Relaxed structures: Pbcn FeAl3Si2(110) on Ibam SiS2(100)

2 cells of FeAl3Si2(110) on 3 of SiS2(100), with [001] along [010]; the film is strained by +1.2% and −2.5% in the plane and +0.5% along its normal. The learned potential PET-MAD placed the film on the substrate, for up to three pairs of terminations. DFT then relaxed up to 6 Å on each side of the interface, with the rest of the substrate held and the rest of the film rigid, and the same atoms of each slab alone.

The interface (72 Al, 24 Fe, 84 S and 90 Si atoms), relaxed in r2SCAN+rVV10:
270
Lattice="0 9.4937 0 -16.5736 0 0 0 0 46.08" pbc="T T F"
S -16.557 1.127 6.572
S -11.033 1.127 6.572
S -5.508 1.127 6.572
S -13.794 8.351 6.563
S -8.27 8.351 6.563
S -2.745 8.351 6.563
Si -15.175 9.482 7.73
Si -12.413 9.481 7.731
Si -9.651 9.482 7.73
Si -6.888 9.481 7.731
Si -4.126 9.482 7.73
Si -1.364 9.481 7.731
S -13.794 1.13 8.885
S -8.269 1.13 8.885
S -2.745 1.13 8.885
S -16.555 8.331 8.877
S -11.031 8.331 8.877
S -5.506 8.331 8.877
S -16.564 3.623 9.427
S -11.04 3.623 9.427
S -5.515 3.623 9.427
S -13.802 5.868 9.433
S -8.278 5.868 9.433
S -2.753 5.868 9.433
Si -15.184 4.743 10.603
Si -12.422 4.742 10.603
Si -9.659 4.743 10.603
Si -6.897 4.742 10.603
Si -4.135 4.743 10.603
Si -1.373 4.742 10.603
S -13.802 3.606 11.764
S -8.277 3.606 11.764
S -2.753 3.606 11.764
S -16.565 5.869 11.773
S -11.04 5.869 11.773
S -5.516 5.869 11.773
S -11.049 1.128 12.232
S -5.524 1.128 12.232
S 0 1.128 12.232
S -13.811 8.365 12.232
S -8.287 8.365 12.232
S -2.762 8.365 12.232
Si -15.193 0 13.399
Si -12.43 0 13.399
Si -9.668 0 13.399
Si -6.906 0 13.399
Si -4.143 0 13.399
Si -1.381 0 13.399
S -13.811 1.128 14.567
S -8.287 1.128 14.567
S -2.762 1.128 14.567
S -11.049 8.365 14.567
S -5.524 8.365 14.567
S 0 8.365 14.567
S -11.049 3.619 15.022
S -5.524 3.619 15.022
S 0 3.619 15.022
S -13.811 5.875 15.022
S -8.287 5.875 15.022
S -2.762 5.875 15.022
Si -15.193 4.747 16.189
Si -12.43 4.747 16.189
Si -9.668 4.747 16.189
Si -6.906 4.747 16.189
Si -4.143 4.747 16.189
Si -1.381 4.747 16.189
S -13.811 3.619 17.356
S -8.287 3.619 17.356
S -2.762 3.619 17.356
S -11.049 5.875 17.356
S -5.524 5.875 17.356
S 0 5.875 17.356
S -11.049 1.128 17.811
S -5.524 1.128 17.811
S 0 1.128 17.811
S -13.811 8.365 17.811
S -8.287 8.365 17.811
S -2.762 8.365 17.811
Si -15.193 0 18.979
Si -12.43 0 18.979
Si -9.668 0 18.979
Si -6.906 0 18.979
Si -4.143 0 18.979
Si -1.381 0 18.979
S -13.811 1.128 20.146
S -8.287 1.128 20.146
S -2.762 1.128 20.146
S -11.049 8.365 20.146
S -5.524 8.365 20.146
S 0 8.365 20.146
S -0.066 3.651 20.451
S -11.054 3.612 20.633
S -5.628 3.692 20.589
S -13.83 5.851 20.558
S -2.836 5.915 20.552
S -8.366 5.965 20.731
Si -15.251 4.718 21.673
Si -1.437 4.749 21.664
Si -4.205 4.786 21.741
Si -12.485 4.715 21.768
Si -6.963 4.797 21.835
Si -9.733 4.766 21.85
S -13.907 3.577 22.875
S -2.805 3.629 22.854
S -0.049 5.821 22.866
S -0.021 1.117 23.03
S -8.331 3.663 23.019
S -11.162 5.826 23.016
S -5.542 5.88 22.994
S -13.688 8.462 23.242
S -3.044 8.541 23.189
S -8.415 8.828 23.539
S -5.646 1.615 23.686
S -11.102 1.525 23.867
Si -1.428 0.018 24.189
Si -15.285 9.453 24.245
Si -4.212 0.267 24.498
Si -12.492 0.103 24.605
Si -6.992 0.328 24.745
Si -9.77 0.231 24.932
S -0.115 8.224 25.269
S -2.585 1.29 25.469
S -14.097 1.165 25.605
S -5.544 8.521 25.646
S -11.192 8.316 25.717
S -8.313 1.206 26.265
Al -1.833 1.945 27.791
Al -14.286 0.369 27.885
Al -5.852 0.081 28.073
Si -1.778 5.486 28.149
Al -10.221 2.349 28.193
Si -10.117 5.144 28.241
Si -14.238 6.655 28.157
Al -12.375 3.645 28.415
Si -5.925 6.79 28.362
Al -16.36 3.635 28.494
Al -7.972 3.67 28.548
Al -12.187 8.337 28.469
Al -16.354 8.37 28.482
Fe -8.064 1.214 28.58
Al -3.813 3.562 28.558
Al -8.069 8.293 28.644
Al -3.728 8.281 28.595
Fe -3.896 1.168 28.888
Fe -16.379 1.258 28.853
Fe -12.248 1.254 28.861
Fe -16.286 6.014 28.937
Fe -12.175 5.962 28.936
Fe -3.793 5.938 28.977
Fe -7.987 5.968 28.977
Si -5.96 2.179 29.341
Si -10.179 0.213 29.397
Si -1.818 0.277 29.531
Si -14.328 2.218 29.456
Al -14.267 4.823 29.824
Al -5.886 4.775 29.787
Al -10.125 7.102 29.756
Al -1.721 7.17 29.923
Si -7.378 0.332 30.804
Al -8.941 2.368 30.829
Al -13.068 0.114 30.857
Al -4.801 0.07 30.861
Si -15.665 0.348 30.883
Si -3.213 2.088 30.89
Si -11.53 2.183 30.852
Al -0.646 2.387 30.867
Al -11.281 4.832 30.898
Al -2.905 4.845 30.942
Al -15.381 7.144 30.914
Al -7.094 7.078 30.949
Si -8.696 5.086 30.975
Si -0.355 5.117 30.991
Si -12.835 6.848 30.976
Si -4.528 6.826 30.993
Al -10.129 0.232 32.002
Al -5.996 2.25 32.009
Al -1.825 0.224 32.121
Al -14.266 2.246 32.08
Si -10.063 6.791 32.342
Si -5.901 5.138 32.367
Si -14.189 5.152 32.376
Si -1.756 6.831 32.413
Fe -16.355 1.25 33.039
Fe -12.204 1.232 33.021
Fe -8.071 1.236 32.985
Fe -3.945 1.226 33.021
Al -12.173 3.606 33.046
Al -16.288 3.616 33.08
Al -8.012 3.604 33.066
Al -3.9 3.598 33.066
Fe -16.247 5.981 33.146
Fe -12.106 5.981 33.146
Fe -7.96 5.981 33.146
Fe -3.819 5.981 33.146
Al -16.308 8.365 33.07
Al -12.15 8.354 33.06
Al -8.061 8.358 33.074
Al -3.879 8.351 33.079
Si -14.276 0.339 33.804
Si -5.989 0.339 33.804
Si -10.131 2.134 33.805
Si -1.844 2.134 33.805
Al -10.066 4.917 34.08
Al -1.779 4.917 34.08
Al -14.211 7.043 34.08
Al -5.924 7.043 34.08
Al -8.944 0.137 35.216
Al -0.657 0.137 35.216
Si -11.497 0.326 35.201
Si -3.21 0.326 35.201
Si -15.644 2.149 35.205
Si -7.357 2.149 35.205
Al -13.09 2.336 35.218
Al -4.803 2.336 35.218
Al -15.372 4.881 35.271
Al -7.085 4.881 35.271
Si -12.813 5.073 35.267
Si -4.527 5.073 35.267
Si -8.671 6.893 35.263
Si -0.384 6.893 35.263
Al -11.225 7.085 35.268
Al -2.938 7.085 35.268
Al -14.252 0.138 36.33
Al -5.965 0.138 36.33
Al -10.104 2.334 36.332
Al -1.817 2.334 36.332
Si -10.054 5.072 36.633
Si -1.767 5.072 36.633
Si -14.197 6.885 36.635
Si -5.91 6.885 36.635
Fe -16.336 1.236 37.279
Fe -12.194 1.23 37.275
Fe -8.05 1.236 37.279
Fe -3.907 1.23 37.275
Fe -16.257 5.986 37.37
Fe -12.11 5.974 37.37
Fe -7.97 5.986 37.37
Fe -3.823 5.974 37.37
Al -16.33 3.623 37.463
Al -12.13 3.582 37.461
Al -8.043 3.623 37.463
Al -3.844 3.582 37.461
Al -12.187 8.338 37.456
Al -3.901 8.338 37.456
Al -16.279 8.377 37.456
Al -7.993 8.377 37.456
Si -10.129 0.414 38.027
Si -1.842 0.414 38.027
Si -14.27 2.057 38.024
Si -5.983 2.057 38.024
Al -14.189 5.012 38.335
Al -5.903 5.012 38.335
Al -10.049 6.947 38.331
Al -1.762 6.947 38.331
Al -13.031 0.253 39.539
Al -4.745 0.253 39.539
Si -15.54 0.371 39.529
Si -7.253 0.371 39.529
Si -11.399 2.097 39.534
Si -3.112 2.097 39.534
Al -8.89 2.211 39.542
Al -0.603 2.211 39.542
Al -11.289 4.927 39.587
Al -3.003 4.927 39.587
Si -8.684 5.035 39.605
Si -0.397 5.035 39.605
Si -12.828 6.932 39.601
Si -4.541 6.932 39.601
Al -15.434 7.04 39.582
Al -7.147 7.04 39.582

The strained slab of Pbcn FeAl3Si2(110) alone (72 Al, 24 Fe and 48 Si atoms), relaxed in r2SCAN+rVV10:
144
Lattice="0 9.4937 0 -16.5736 0 0 0 0 25.6" pbc="T T F"
Al -14.269 0.63 6.762
Al -5.982 0.63 6.762
Al -10.105 2.176 6.986
Al -1.818 2.176 6.986
Si -14.193 6.351 7.207
Si -5.907 6.351 7.207
Si -10.077 5.192 7.285
Si -1.79 5.192 7.285
Al -16.258 3.644 7.482
Al -12.226 3.598 7.537
Al -7.971 3.644 7.482
Al -3.939 3.598 7.537
Al -12.191 8.332 7.563
Al -3.904 8.332 7.563
Al -16.29 8.389 7.595
Al -8.004 8.389 7.595
Fe -12.237 1.215 7.871
Fe -3.95 1.215 7.871
Fe -16.33 1.278 7.859
Fe -8.043 1.278 7.859
Fe -16.224 6.005 7.989
Fe -12.143 5.951 7.988
Fe -7.937 6.005 7.989
Fe -3.857 5.951 7.988
Si -10.13 0.246 8.478
Si -1.843 0.246 8.478
Si -14.281 2.184 8.592
Si -5.995 2.184 8.592
Al -10.061 7.154 8.803
Al -1.774 7.154 8.803
Al -14.214 4.731 9.009
Al -5.928 4.731 9.009
Al -13.07 0.104 9.908
Al -4.783 0.104 9.908
Si -15.647 0.392 9.919
Si -7.36 0.392 9.919
Si -11.506 2.135 9.909
Si -3.22 2.135 9.909
Al -8.939 2.41 9.873
Al -0.652 2.41 9.873
Al -11.222 4.841 9.965
Al -2.935 4.841 9.965
Si -8.662 5.131 10.029
Si -0.375 5.131 10.029
Si -12.81 6.843 10.036
Si -4.523 6.843 10.036
Al -15.345 7.12 9.972
Al -7.059 7.12 9.972
Al -10.11 0.246 11.093
Al -1.823 0.246 11.093
Al -14.253 2.257 11.167
Al -5.966 2.257 11.167
Si -10.037 6.817 11.401
Si -1.75 6.817 11.401
Si -14.177 5.149 11.473
Si -5.89 5.149 11.473
Fe -12.2 1.236 12.077
Fe -3.913 1.236 12.077
Fe -16.351 1.256 12.077
Fe -8.064 1.256 12.077
Al -16.3 3.623 12.117
Al -12.154 3.611 12.12
Al -8.013 3.623 12.117
Al -3.867 3.611 12.12
Al -16.317 8.374 12.117
Al -12.135 8.362 12.122
Al -8.03 8.374 12.117
Al -3.849 8.362 12.122
Fe -16.234 5.993 12.201
Fe -12.093 5.993 12.201
Fe -7.947 5.993 12.201
Fe -3.807 5.993 12.201
Si -14.263 0.351 12.86
Si -5.976 0.351 12.86
Si -10.118 2.145 12.86
Si -1.831 2.145 12.86
Al -10.053 4.929 13.135
Al -1.766 4.929 13.135
Al -14.198 7.055 13.135
Al -5.911 7.055 13.135
Al -8.931 0.148 14.271
Al -0.644 0.148 14.271
Si -11.484 0.338 14.256
Si -3.197 0.338 14.256
Si -15.631 2.16 14.26
Si -7.344 2.16 14.26
Al -13.077 2.348 14.273
Al -4.79 2.348 14.273
Al -15.359 4.893 14.326
Al -7.072 4.893 14.326
Si -12.801 5.085 14.322
Si -4.514 5.085 14.322
Si -8.658 6.905 14.318
Si -0.371 6.905 14.318
Al -11.212 7.097 14.323
Al -2.926 7.097 14.323
Al -14.239 0.149 15.385
Al -5.953 0.149 15.385
Al -10.091 2.345 15.387
Al -1.804 2.345 15.387
Si -10.041 5.083 15.689
Si -1.754 5.083 15.689
Si -14.184 6.897 15.69
Si -5.898 6.897 15.69
Fe -16.324 1.248 16.334
Fe -12.181 1.242 16.33
Fe -8.037 1.248 16.334
Fe -3.894 1.242 16.33
Fe -16.244 5.998 16.425
Fe -12.097 5.986 16.426
Fe -7.957 5.998 16.425
Fe -3.811 5.986 16.426
Al -16.317 3.635 16.519
Al -12.118 3.594 16.517
Al -8.03 3.635 16.519
Al -3.831 3.594 16.517
Al -12.175 8.35 16.511
Al -3.888 8.35 16.511
Al -16.267 8.389 16.511
Al -7.98 8.389 16.511
Si -10.116 0.426 17.082
Si -1.829 0.426 17.082
Si -14.257 2.069 17.079
Si -5.97 2.069 17.079
Al -14.177 5.023 17.39
Al -5.89 5.023 17.39
Al -10.036 6.958 17.386
Al -1.749 6.958 17.386
Al -13.018 0.265 18.594
Al -4.732 0.265 18.594
Si -15.527 0.383 18.584
Si -7.24 0.383 18.584
Si -11.386 2.109 18.589
Si -3.1 2.109 18.589
Al -8.877 2.222 18.598
Al -0.59 2.222 18.598
Al -11.277 4.939 18.643
Al -2.99 4.939 18.643
Al -15.421 7.051 18.637
Al -7.134 7.051 18.637
Si -8.671 5.047 18.66
Si -0.384 5.047 18.66
Si -12.815 6.944 18.657
Si -4.528 6.944 18.657

The interface (72 Al, 24 Fe, 84 S and 90 Si atoms), relaxed in r2SCAN+rVV10:
270
Lattice="0 9.4937 0 -16.5736 0 0 0 0 48" pbc="T T F"
S -16.557 1.127 7.174
S -11.033 1.127 7.174
S -5.508 1.127 7.174
S -13.794 8.351 7.165
S -8.27 8.351 7.165
S -2.745 8.351 7.165
Si -15.175 9.482 8.332
Si -12.413 9.481 8.333
Si -9.651 9.482 8.332
Si -6.888 9.481 8.333
Si -4.126 9.482 8.332
Si -1.364 9.481 8.333
S -13.794 1.13 9.487
S -8.269 1.13 9.487
S -2.745 1.13 9.487
S -16.555 8.331 9.479
S -11.031 8.331 9.479
S -5.506 8.331 9.479
S -16.564 3.623 10.029
S -11.04 3.623 10.029
S -5.515 3.623 10.029
S -13.802 5.868 10.036
S -8.278 5.868 10.036
S -2.753 5.868 10.036
Si -15.184 4.743 11.206
Si -12.422 4.742 11.205
Si -9.659 4.743 11.206
Si -6.897 4.742 11.205
Si -4.135 4.743 11.206
Si -1.373 4.742 11.205
S -13.802 3.606 12.366
S -8.277 3.606 12.366
S -2.753 3.606 12.366
S -16.565 5.869 12.375
S -11.04 5.869 12.375
S -5.516 5.869 12.375
S -11.049 1.128 12.834
S -5.524 1.128 12.834
S 0 1.128 12.834
S -13.811 8.365 12.834
S -8.287 8.365 12.834
S -2.762 8.365 12.834
Si -15.193 0 14.002
Si -12.43 0 14.002
Si -9.668 0 14.002
Si -6.906 0 14.002
Si -4.143 0 14.002
Si -1.381 0 14.002
S -13.811 1.128 15.169
S -8.287 1.128 15.169
S -2.762 1.128 15.169
S -11.049 8.365 15.169
S -5.524 8.365 15.169
S 0 8.365 15.169
S -11.049 3.619 15.624
S -5.524 3.619 15.624
S 0 3.619 15.624
S -13.811 5.875 15.624
S -8.287 5.875 15.624
S -2.762 5.875 15.624
Si -15.193 4.747 16.791
Si -12.43 4.747 16.791
Si -9.668 4.747 16.791
Si -6.906 4.747 16.791
Si -4.143 4.747 16.791
Si -1.381 4.747 16.791
S -13.811 3.619 17.959
S -8.287 3.619 17.959
S -2.762 3.619 17.959
S -11.049 5.875 17.959
S -5.524 5.875 17.959
S 0 5.875 17.959
S -11.049 1.128 18.414
S -5.524 1.128 18.414
S 0 1.128 18.414
S -13.811 8.365 18.414
S -8.287 8.365 18.414
S -2.762 8.365 18.414
Si -15.193 0 19.581
Si -12.43 0 19.581
Si -9.668 0 19.581
Si -6.906 0 19.581
Si -4.143 0 19.581
Si -1.381 0 19.581
S -13.811 1.128 20.748
S -8.287 1.128 20.748
S -2.762 1.128 20.748
S -11.049 8.365 20.748
S -5.524 8.365 20.748
S 0 8.365 20.748
S -11.103 3.597 21.136
S -5.566 3.692 21.143
S -8.361 5.9 21.119
S -0.085 3.578 21.223
S -13.891 5.814 21.159
S -2.792 5.92 21.212
Si -12.491 4.703 22.323
Si -9.73 4.755 22.29
Si -6.969 4.801 22.306
Si -15.254 4.705 22.368
Si -1.445 4.747 22.38
Si -4.208 4.803 22.353
S -13.857 3.594 23.534
S -8.338 3.664 23.474
S -2.857 3.664 23.549
S -11.118 5.846 23.481
S -5.607 5.915 23.516
S -0.044 5.832 23.561
S -11.325 1.039 23.83
S -8.256 8.424 23.82
S -5.574 1.324 24.008
S -0.011 1.038 24.061
S -13.97 8.104 24.084
S -2.962 8.384 24.09
Si -9.778 9.491 24.867
Si -7.032 0.171 25.065
Si -12.525 9.303 25.109
Si -4.279 0.145 25.222
Si -15.282 9.314 25.246
Si -1.498 9.486 25.162
S -8.554 1.303 26.015
S -10.98 8.208 26.068
S -2.787 1.287 26.276
S -0.218 8.221 26.338
S -13.855 0.868 26.419
S -5.723 8.62 26.404
Si -15.463 6.076 29.147
Si -7.194 6.123 29.134
Si -3.032 8 29.125
Al -0.399 8.12 29.135
Al -11.087 1.339 29.228
Al -2.82 1.349 29.152
Si -0.273 1.473 29.239
Si -12.681 3.197 29.238
Si -4.421 3.2 29.232
Al -15.232 3.312 29.195
Al -6.961 3.304 29.196
Al -12.831 5.99 29.168
Al -4.563 5.997 29.161
Si -11.348 8.005 29.225
Al -8.711 8.135 29.189
Si -8.549 1.462 29.29
Al -9.936 6.084 30.504
Al -1.634 6.102 30.455
Al -14.065 8.027 30.486
Al -5.791 8.033 30.484
Si -13.989 1.509 30.787
Si -5.703 1.514 30.797
Si -1.56 3.131 30.774
Si -9.845 3.161 30.817
Al -16.065 4.702 31.312
Al -7.767 4.706 31.315
Al -3.709 4.684 31.324
Al -11.94 9.441 31.347
Al -3.634 9.438 31.279
Al -16.145 9.451 31.308
Al -12.016 4.692 31.354
Fe -16.151 7.07 31.424
Fe -7.869 7.07 31.425
Fe -3.72 7.068 31.406
Al -7.844 9.453 31.353
Fe -16.063 2.313 31.513
Fe -11.917 2.336 31.523
Fe -7.769 2.32 31.541
Fe -3.629 2.331 31.522
Fe -12.018 7.07 31.456
Si -14.075 6.159 32.194
Si -5.775 6.158 32.182
Si -9.926 7.983 32.182
Si -1.635 7.976 32.169
Al -9.867 1.221 32.485
Al -1.586 1.216 32.479
Al -14.021 3.421 32.486
Al -5.72 3.429 32.492
Al -8.73 5.95 33.538
Al -0.442 5.947 33.536
Si -3.022 6.174 33.536
Si -15.462 7.972 33.543
Si -7.165 7.97 33.547
Al -4.581 8.196 33.528
Al -15.18 1.205 33.601
Al -6.883 1.216 33.616
Si -12.611 1.421 33.636
Si -4.311 1.414 33.628
Si -8.46 3.233 33.635
Si -0.179 3.225 33.628
Al -11.029 3.434 33.612
Al -2.745 3.436 33.604
Si -11.311 6.17 33.553
Al -12.88 8.188 33.55
Al -14.054 6.01 34.752
Al -5.767 6.01 34.752
Al -9.907 8.133 34.751
Al -1.621 8.133 34.751
Si -9.839 1.427 35.029
Si -1.552 1.427 35.029
Si -13.986 3.218 35.03
Si -5.699 3.218 35.03
Al -16.096 4.696 35.741
Al -11.956 4.698 35.737
Al -7.809 4.696 35.741
Al -3.669 4.698 35.737
Fe -16.157 7.069 35.689
Fe -12.013 7.073 35.686
Fe -7.87 7.069 35.689
Fe -3.726 7.073 35.686
Al -16.096 9.443 35.739
Al -11.947 9.446 35.738
Al -7.81 9.443 35.739
Al -3.66 9.446 35.738
Fe -16.036 2.324 35.79
Fe -11.89 2.323 35.79
Fe -7.749 2.324 35.79
Fe -3.604 2.323 35.79
Si -9.92 6.227 36.441
Si -1.633 6.227 36.441
Si -14.062 7.916 36.44
Si -5.775 7.916 36.44
Al -13.998 1.296 36.747
Al -5.711 1.296 36.747
Al -9.857 3.35 36.741
Al -1.57 3.35 36.741
Si -15.431 6.191 37.822
Si -7.144 6.191 37.822
Si -11.29 7.955 37.823
Si -3.003 7.955 37.823
Si -8.437 1.431 37.917
Si -0.15 1.431 37.917
Si -12.58 3.224 37.915
Si -4.293 3.224 37.915
Al -15.154 3.476 37.948
Al -6.867 3.476 37.948
Al -12.882 5.938 37.875
Al -4.595 5.938 37.875
Al -8.742 8.204 37.873
Al -0.455 8.204 37.873
Al -11.015 1.178 37.951
Al -2.728 1.178 37.951
Al -9.891 5.874 38.957
Al -1.604 5.874 38.957
Al -14.031 8.267 38.96
Al -5.744 8.267 38.96
Si -13.977 1.359 39.299
Si -5.69 1.359 39.299
Si -9.834 3.283 39.292
Si -1.547 3.283 39.292
Fe -16.113 7.079 39.822
Fe -11.968 7.064 39.824
Fe -7.826 7.079 39.822
Fe -3.681 7.064 39.824
Fe -16.044 2.339 39.949
Fe -7.757 2.339 39.949
Fe -11.901 2.308 39.952
Fe -3.615 2.308 39.952
Al -11.925 4.686 40.201
Al -3.638 4.686 40.201
Al -16.073 9.455 40.2
Al -7.786 9.455 40.2
Al -16.102 4.714 40.257
Al -7.815 4.714 40.257
Al -11.952 9.428 40.26
Al -3.665 9.428 40.26
Si -14.023 6.34 40.492
Si -5.736 6.34 40.492
Si -9.879 7.8 40.488
Si -1.592 7.8 40.488
Al -9.855 1.465 40.915
Al -1.568 1.465 40.915
Al -13.998 3.198 40.9
Al -5.712 3.198 40.9

The strained slab of Pbcn FeAl3Si2(110) alone (72 Al, 24 Fe and 48 Si atoms), relaxed in r2SCAN+rVV10:
144
Lattice="0 9.4937 0 -16.5736 0 0 0 0 25.6" pbc="T T F"
Al -11.102 1.352 6.924
Al -2.815 1.352 6.924
Al -15.245 3.293 6.923
Al -6.959 3.293 6.923
Al -12.84 6.014 6.9
Al -4.553 6.014 6.9
Si -15.465 6.123 6.87
Si -7.178 6.123 6.87
Si -11.322 8.014 6.87
Si -3.035 8.014 6.87
Al -8.697 8.123 6.899
Al -0.41 8.123 6.899
Si -8.56 1.45 6.961
Si -0.273 1.45 6.961
Si -12.703 3.195 6.962
Si -4.417 3.195 6.962
Al -9.931 6.101 8.227
Al -1.645 6.101 8.227
Al -14.075 8.036 8.227
Al -5.788 8.036 8.227
Si -13.991 1.506 8.528
Si -5.704 1.506 8.528
Si -9.847 3.138 8.529
Si -1.56 3.138 8.528
Al -16.064 4.704 9.035
Al -7.777 4.704 9.035
Al -11.921 9.434 9.034
Al -3.634 9.434 9.034
Al -12.007 4.686 9.062
Al -3.72 4.686 9.062
Al -16.15 9.452 9.061
Al -7.863 9.452 9.061
Fe -16.156 7.069 9.16
Fe -12.013 7.069 9.16
Fe -7.869 7.069 9.16
Fe -3.726 7.069 9.16
Fe -16.062 2.314 9.251
Fe -11.919 2.33 9.251
Fe -7.775 2.314 9.251
Fe -3.632 2.33 9.251
Si -14.069 6.156 9.919
Si -5.782 6.156 9.919
Si -9.925 7.982 9.918
Si -1.638 7.982 9.918
Al -9.874 1.218 10.217
Al -1.587 1.218 10.217
Al -14.017 3.426 10.218
Al -5.731 3.426 10.218
Al -15.177 1.208 11.337
Al -6.89 1.208 11.337
Al -11.032 3.436 11.337
Al -2.745 3.436 11.337
Al -8.731 5.945 11.267
Al -0.444 5.945 11.267
Si -11.314 6.169 11.275
Si -3.028 6.169 11.275
Si -15.458 7.97 11.276
Si -7.172 7.97 11.276
Al -12.874 8.193 11.267
Al -4.588 8.193 11.267
Si -12.606 1.415 11.36
Si -4.319 1.415 11.36
Si -8.462 3.231 11.36
Si -0.175 3.231 11.36
Al -14.055 6.008 12.481
Al -5.768 6.008 12.481
Al -9.909 8.131 12.48
Al -1.622 8.131 12.48
Si -9.84 1.426 12.759
Si -1.554 1.426 12.759
Si -13.987 3.216 12.76
Si -5.7 3.216 12.76
Fe -16.158 7.068 13.418
Fe -12.014 7.071 13.416
Fe -7.871 7.068 13.418
Fe -3.727 7.071 13.416
Fe -16.037 2.322 13.519
Fe -11.891 2.322 13.519
Fe -7.75 2.322 13.519
Fe -3.605 2.322 13.519
Al -16.097 4.695 13.47
Al -11.957 4.697 13.466
Al -7.81 4.695 13.47
Al -3.67 4.697 13.466
Al -16.098 9.441 13.469
Al -11.948 9.444 13.467
Al -7.811 9.441 13.469
Al -3.661 9.444 13.467
Si -9.921 6.225 14.17
Si -1.634 6.225 14.17
Si -14.063 7.914 14.169
Si -5.776 7.914 14.169
Al -13.998 1.295 14.476
Al -5.712 1.295 14.476
Al -9.857 3.348 14.47
Al -1.571 3.348 14.47
Si -8.438 1.429 15.647
Si -0.151 1.429 15.647
Si -12.581 3.222 15.644
Si -4.294 3.222 15.644
Al -12.883 5.936 15.604
Al -4.596 5.936 15.604
Si -15.432 6.189 15.551
Si -7.145 6.189 15.551
Si -11.291 7.954 15.552
Si -3.004 7.954 15.552
Al -8.743 8.203 15.602
Al -0.456 8.203 15.602
Al -11.016 1.177 15.681
Al -2.729 1.177 15.681
Al -15.155 3.474 15.677
Al -6.868 3.474 15.677
Al -9.892 5.872 16.686
Al -1.605 5.872 16.686
Al -14.032 8.265 16.69
Al -5.745 8.265 16.69
Si -13.978 1.357 17.028
Si -5.691 1.357 17.028
Si -9.835 3.281 17.021
Si -1.548 3.281 17.021
Fe -16.114 7.077 17.551
Fe -11.969 7.062 17.553
Fe -7.827 7.077 17.551
Fe -3.682 7.062 17.553
Fe -16.045 2.337 17.678
Fe -11.902 2.306 17.681
Fe -7.758 2.337 17.678
Fe -3.616 2.306 17.681
Al -11.926 4.684 17.93
Al -3.639 4.684 17.93
Al -16.074 9.454 17.929
Al -7.787 9.454 17.929
Al -16.103 4.712 17.987
Al -7.816 4.712 17.987
Al -11.953 9.427 17.989
Al -3.666 9.427 17.989
Si -14.024 6.338 18.221
Si -5.737 6.338 18.221
Si -9.88 7.798 18.217
Si -1.593 7.798 18.217
Al -9.856 1.463 18.644
Al -1.569 1.463 18.644
Al -13.999 3.196 18.629
Al -5.713 3.196 18.629
